Relaxed structures from a DFT study of one V atom on free-standing graphene with a four-atom hole (one C and its three neighbours) whose 6 rim atoms each carry one H

They can include metastable forms and reference structures, such as a clean host or a free molecule. Learned potentials proposed many of the starting structures, and made any amorphous part.

A slab (C68H6V, net moment 1 μB), relaxed in r2SCAN+rVV10:
75
Lattice="14.7285 0 0 -7.3642 12.7552 0 0 0 14" pbc="T T F"
H -6.323 11.163 5.627
H -5.461 12.641 5.611
C 2.561 0.121 6.432
C 8.536 10.479 6.451
H 0.42 1.694 6.565
H 6.105 11.545 6.59
C -4.911 9.853 6.686
C -3.622 12.081 6.675
C -3.674 10.624 6.766
C 2.513 1.503 6.853
C 1.316 2.199 6.899
C 7.317 9.828 6.876
C 6.116 10.517 6.924
C 4.937 0.007 7.064
C 9.825 8.477 7.073
C -2.447 9.916 7.083
C 4.93 1.429 7.21
C 3.717 2.157 7.199
C -3.679 7.787 7.237
C 8.591 7.772 7.223
C -2.45 8.504 7.225
C 7.354 8.458 7.218
C -1.226 10.625 7.225
C -1.219 12.047 7.234
C 1.235 3.543 7.32
C 4.912 9.914 7.342
C 7.364 0 7.399
C 7.363 1.418 7.443
C 6.14 2.128 7.392
C 3.691 3.554 7.401
C 2.46 4.256 7.443
C 9.817 5.669 7.445
C -3.683 6.377 7.398
C 8.591 6.374 7.399
C -1.225 7.791 7.387
C 6.132 7.781 7.418
C 0.001 8.502 7.425
C 0.004 9.919 7.39
C 8.577 2.131 7.549
C 6.136 3.546 7.484
C 8.583 3.547 7.544
C 0.001 4.233 7.549
C 4.914 4.257 7.502
C 7.359 4.254 7.52
C 9.807 4.261 7.549
C -2.457 5.667 7.495
C -0.001 5.651 7.533
C 2.455 5.669 7.549
C 7.361 5.668 7.49
C -1.228 6.376 7.491
C 1.228 6.374 7.521
C 6.134 6.37 7.51
C 1.229 7.793 7.502
C 2.457 8.504 7.529
C 4.908 8.496 7.461
C 2.469 9.929 7.546
C 1.227 10.63 7.499
C 1.227 12.049 7.503
C 9.805 0.008 7.639
C 11.03 3.556 7.649
C 12.26 4.258 7.629
C 4.91 5.668 7.558
C 3.682 6.377 7.577
C 3.681 7.793 7.558
C 3.697 10.637 7.568
C 9.798 1.424 7.653
C 11.005 2.149 7.758
C -1.242 3.531 7.759
C 3.683 12.065 7.775
C 12.211 1.454 8.034
V -5.319 11.586 8.026
C 12.177 0.053 8.116
C 13.409 2.182 8.104
H -0.421 1.646 8.372
H 5.725 12.299 8.389

A slab (C68H6V, net moment 1 μB), relaxed in r2SCAN+rVV10:
75
Lattice="14.7285 0 0 -7.3642 12.7552 0 0 0 14" pbc="T T F"
H -6.186 11.424 5.299
H 6.108 11.555 5.714
C 8.566 10.447 5.752
C 7.331 9.815 5.993
C 6.107 10.513 6.003
C -4.943 9.875 6.141
C 7.341 8.442 6.342
C -3.708 10.616 6.319
C 8.571 7.759 6.427
C 9.797 8.471 6.387
C -2.479 9.91 6.444
C 4.911 9.912 6.422
C -3.703 7.778 6.547
C 6.113 7.768 6.507
C -2.473 8.488 6.54
C 4.894 8.487 6.547
C -1.244 10.616 6.527
C -3.694 12.027 6.497
C -1.238 12.031 6.508
C -2.464 12.736 6.51
C 2.479 1.437 6.611
C 4.907 1.408 6.573
C 7.347 1.407 6.603
H 0.372 1.583 6.556
C 3.704 2.142 6.617
C 6.124 2.117 6.596
C 6.114 3.533 6.631
C 7.339 4.24 6.641
C 7.34 5.652 6.608
C 6.113 6.359 6.611
C 8.569 6.353 6.573
C -0.012 9.912 6.622
C 1.214 12.042 6.644
C -0.012 12.745 6.571
C 2.493 0.035 6.73
C 8.56 2.119 6.689
C 3.669 3.549 6.7
C 8.563 3.536 6.69
C 4.891 4.248 6.675
C 4.889 5.663 6.69
C 9.793 5.657 6.667
C 3.664 6.374 6.74
C 11.023 6.367 6.68
C -1.247 7.784 6.688
C 1.212 7.79 6.74
C 3.669 7.789 6.682
C -0.016 8.496 6.685
C 2.442 8.5 6.686
C 2.458 9.924 6.673
C 1.216 10.623 6.66
C 3.69 10.636 6.673
C 9.793 0 6.781
C 9.778 1.414 6.813
C 1.269 2.119 6.828
C 9.784 4.249 6.75
C 2.43 4.254 6.831
C -2.482 5.663 6.827
C 2.434 5.667 6.826
C -1.251 6.371 6.839
C 1.205 6.37 6.84
H -5.831 12.303 6.776
C 1.206 3.539 6.945
C 11 3.549 6.917
C -0.022 5.654 6.942
C 3.671 12.057 6.924
C 10.973 2.141 7
C 12.229 4.254 6.986
C -0.025 4.238 7.097
C -1.292 3.541 7.257
C 12.144 0.038 7.357
C 12.148 1.447 7.369
C 13.309 2.198 7.625
H 5.683 12.276 7.657
H -0.594 1.67 8.077
V 1.965 1.022 8.701

A slab (C68H6V, net moment 1 μB), relaxed in r2SCAN+rVV10:
75
Lattice="14.7285 0 0 -7.3642 12.7552 0 0 0 14" pbc="T T F"
H -6.171 10.933 5.412
H -5.52 12.637 5.987
C 8.576 10.428 6.378
H 6.061 11.516 6.452
H 0.405 1.729 6.764
C -4.879 9.845 6.786
C 7.347 9.799 6.807
C 2.464 0.078 6.873
C -3.674 10.611 6.913
C 6.161 10.539 6.962
C -3.683 12.051 6.97
C 2.483 1.493 7.144
C 1.308 2.221 7.114
C -4.887 8.48 7.121
C 8.602 7.765 7.246
C 7.371 8.45 7.227
C -2.449 9.916 7.172
C -2.473 12.744 7.247
C -3.664 7.785 7.317
C -2.443 8.5 7.311
C -1.225 10.628 7.321
C -1.234 12.043 7.341
C 4.904 1.42 7.403
C 3.699 2.154 7.43
C 8.596 6.371 7.439
C 6.142 7.787 7.447
C 4.926 9.932 7.39
C 7.355 0.001 7.472
C 7.355 1.419 7.523
C 6.125 2.125 7.513
C 1.234 3.565 7.502
C 7.365 5.67 7.536
C 9.823 5.668 7.506
C -3.676 6.377 7.479
C -1.217 7.796 7.486
C 0.009 8.509 7.516
C 4.92 8.514 7.495
C 0.009 9.926 7.469
V -6.865 12 7.528
C 8.572 2.133 7.608
C 6.131 3.545 7.583
C 8.581 3.55 7.603
C 3.688 3.562 7.574
C 2.464 4.273 7.616
C 4.914 4.264 7.62
C 7.358 4.255 7.584
C 9.807 4.264 7.613
C -2.453 5.673 7.601
C 4.914 5.678 7.642
C -1.224 6.386 7.609
C 1.233 6.388 7.647
C 6.14 6.379 7.56
C 1.236 7.804 7.598
C 3.694 7.81 7.623
C 2.468 8.516 7.604
C 2.478 9.937 7.604
C 1.234 10.637 7.559
C 3.714 10.646 7.615
C 1.225 12.055 7.552
C 9.806 0.015 7.68
C 9.798 1.429 7.705
C 11.03 3.562 7.733
C 0.001 4.253 7.714
C 12.26 4.264 7.742
C 0.004 5.667 7.675
C 2.462 5.686 7.682
C 3.692 6.392 7.672
C 11.004 2.155 7.832
C 3.688 12.076 7.819
C -1.243 3.546 7.907
C 12.206 1.466 8.135
C 12.171 0.062 8.189
C 13.395 2.198 8.257
H 5.698 12.293 8.533
H -0.444 1.672 8.588

A slab (C68H6V, net moment 1 μB), relaxed in r2SCAN+rVV10:
75
Lattice="14.7285 0 0 -7.3642 12.7552 0 0 0 14" pbc="T T F"
H -6.23 11.178 5.4
H 5.929 11.243 5.603
C 8.518 10.456 6.207
H -5.74 12.498 6.227
C 6.048 10.424 6.317
H 0.444 1.708 6.448
C 2.562 0.142 6.544
C 7.306 9.771 6.454
C -4.933 9.896 6.598
C -3.71 10.637 6.685
C -3.678 12.09 6.703
C 2.535 1.514 6.813
C 1.328 2.223 6.804
C 9.81 8.504 6.921
C -2.482 9.935 6.913
C 4.871 9.859 6.887
C 4.925 0.018 6.964
C 7.344 8.449 6.974
C -2.467 8.516 7.048
C -1.239 10.635 7.018
C -1.219 12.057 7.038
C 4.94 1.431 7.123
C 3.738 2.173 7.125
C -3.691 7.806 7.077
C 8.587 7.782 7.058
C -0.014 9.925 7.133
C 3.687 10.618 7.127
C 7.38 0.002 7.151
C 7.385 1.418 7.243
C 1.243 3.551 7.215
C -3.687 6.39 7.234
C 8.596 6.379 7.25
C -1.24 7.805 7.191
C 6.127 7.77 7.173
C -0.012 8.508 7.195
C 4.889 8.478 7.158
C 2.451 9.917 7.194
C 1.224 10.629 7.176
C 1.246 12.045 7.173
C 6.165 2.13 7.261
C 8.613 2.123 7.324
C 3.707 3.567 7.314
C -2.46 5.683 7.324
C 7.373 5.67 7.342
C 9.823 5.674 7.29
C -1.236 6.389 7.312
C 6.141 6.372 7.346
C 1.215 7.794 7.278
C 3.667 7.788 7.33
C 2.444 8.499 7.261
C 3.717 12.032 7.327
C 2.487 12.743 7.275
C 9.838 1.415 7.353
C 6.155 3.547 7.36
C 8.607 3.543 7.362
C 11.051 3.55 7.434
C -0.002 4.252 7.414
C 2.471 4.263 7.353
C 4.931 4.264 7.397
C 7.38 4.253 7.374
C 9.825 4.258 7.366
C -0.007 5.666 7.368
C 2.454 5.675 7.417
C 4.916 5.673 7.423
C 1.222 6.381 7.35
C 3.681 6.378 7.424
C 11.051 2.132 7.462
C -2.459 4.269 7.451
V 7.005 11.858 7.508
C -1.236 3.556 7.601
C 12.267 1.433 7.717
C 4.945 12.734 7.683
C 13.415 2.185 7.911
H -0.413 1.685 8.256
H 5.428 12.275 8.6

A slab (C68H6V, net moment 1 μB), relaxed in r2SCAN+rVV10:
75
Lattice="14.7285 0 0 -7.3642 12.7552 0 0 0 14" pbc="T T F"
H 5.992 11.348 5.392
H -6.064 11.491 5.591
C 7.367 9.871 6.244
C 6.115 10.56 6.151
C 8.591 10.557 6.163
C -4.901 9.927 6.548
C 7.373 8.488 6.593
C 4.906 9.913 6.593
C 7.388 0.002 6.727
C 7.393 1.423 6.727
C 6.148 7.795 6.693
C 8.605 7.798 6.673
C -4.894 8.513 6.682
C 4.912 8.506 6.729
C -3.682 10.635 6.742
C -1.206 12.049 6.744
C 4.938 0.011 6.802
C 6.174 2.137 6.77
C 8.614 2.133 6.773
C 6.162 3.555 6.795
C 8.613 3.552 6.789
C 7.387 4.262 6.769
C 7.383 5.679 6.762
C 9.837 5.678 6.841
C 6.153 6.386 6.777
C 8.609 6.385 6.756
C -3.668 7.803 6.825
C -2.451 9.925 6.797
C -1.215 10.631 6.809
C 1.241 10.628 6.845
C 3.704 10.629 6.826
C 1.25 12.045 6.777
C 9.841 0 6.872
C 4.955 1.429 6.85
C 9.834 1.422 6.882
C 4.936 4.269 6.885
C 9.836 4.264 6.872
C 4.928 5.679 6.876
C -3.667 6.384 6.904
C 3.692 7.797 6.888
C -2.442 8.505 6.851
C 2.464 8.5 6.903
C 0.011 9.92 6.864
C 2.47 9.919 6.859
C -3.664 12.062 6.919
C 3.757 2.152 7.022
C 3.716 3.563 7.024
C 11.052 3.557 7.041
C 3.697 6.381 6.957
C -1.214 7.791 6.97
C 1.235 7.787 6.99
C 0.011 8.501 6.95
C 3.701 12.05 7.039
V 7.132 12.232 7.007
C 11.032 2.141 7.075
C -2.444 5.674 7.062
C 2.474 5.672 7.095
C -1.215 6.377 7.108
C 1.237 6.372 7.118
C -2.454 4.262 7.194
C 2.485 4.26 7.178
C 0.009 5.652 7.239
C 2.579 0.044 7.302
C 2.569 1.446 7.289
C 1.267 3.536 7.414
C 12.197 0.02 7.499
C 12.187 1.444 7.517
C 1.393 2.152 7.511
C -1.259 3.555 7.546
C 0.004 4.243 7.462
H 0.539 1.544 7.72
H -5.615 12.273 7.795
C 13.302 2.195 7.914
H 5.508 12.254 8.211
H -0.749 1.723 8.608

A slab (C68H6V, net moment 1 μB), relaxed in r2SCAN+rVV10:
75
Lattice="14.7285 0 0 -7.3642 12.7552 0 0 0 14" pbc="T T F"
H 5.965 11.319 5.473
H -6.11 11.481 5.654
C 8.574 10.544 6.217
C 6.096 10.56 6.263
C 7.353 9.872 6.354
C -4.912 9.934 6.601
C 7.366 8.498 6.735
C 4.896 9.921 6.727
C 8.599 7.809 6.812
C -4.902 8.522 6.78
C -3.69 10.647 6.777
C 4.935 0.027 6.88
C 7.384 0.016 6.881
C 7.39 1.436 6.911
C 6.173 2.152 6.945
C 8.605 6.397 6.924
C -3.675 7.815 6.922
C 6.143 7.807 6.86
C -2.45 8.519 6.932
C 4.906 8.518 6.886
C -2.46 9.94 6.865
C -1.223 10.645 6.899
C -3.672 12.078 6.922
C -1.21 12.065 6.857
C 1.244 12.058 6.93
C 9.834 0.009 7.04
C 4.952 1.444 6.966
C 8.612 2.145 6.97
C 6.162 3.569 6.985
C 8.61 3.564 6.988
C 7.386 4.275 6.97
C 9.832 4.274 7.047
C 7.38 5.692 6.953
C 9.832 5.69 6.997
C -3.673 6.397 7.023
C 6.151 6.4 6.964
C 3.686 7.813 7.04
C 0.003 8.516 7.041
C 2.457 8.514 7.032
C 0.001 9.934 6.969
C 2.46 9.932 6.991
C 1.232 10.641 6.973
C 3.694 10.641 6.964
C 9.831 1.433 7.066
H 0.438 1.617 7.054
C 3.75 2.17 7.083
C 3.715 3.58 7.125
C 4.938 4.285 7.052
C 4.927 5.695 7.054
C 3.695 6.398 7.113
C -1.223 7.807 7.051
C 1.228 7.803 7.091
V 6.996 12.302 7.073
C 2.551 0.068 7.198
C 2.536 1.464 7.179
C 11.034 2.149 7.233
C 1.345 2.172 7.237
C 11.05 3.565 7.19
C 2.484 4.278 7.246
C -2.449 5.687 7.158
C 2.471 5.691 7.207
C -1.222 6.393 7.179
C 1.232 6.388 7.195
C 3.691 12.055 7.186
C 1.255 3.554 7.335
C -2.455 4.273 7.293
C 0.003 5.669 7.277
C -0.001 4.256 7.434
C 12.209 0.016 7.63
C 12.206 1.449 7.634
C -1.248 3.561 7.569
H -5.678 12.304 7.621
C 13.349 2.194 7.94
H 5.467 12.261 8.398
H -0.601 1.72 8.527
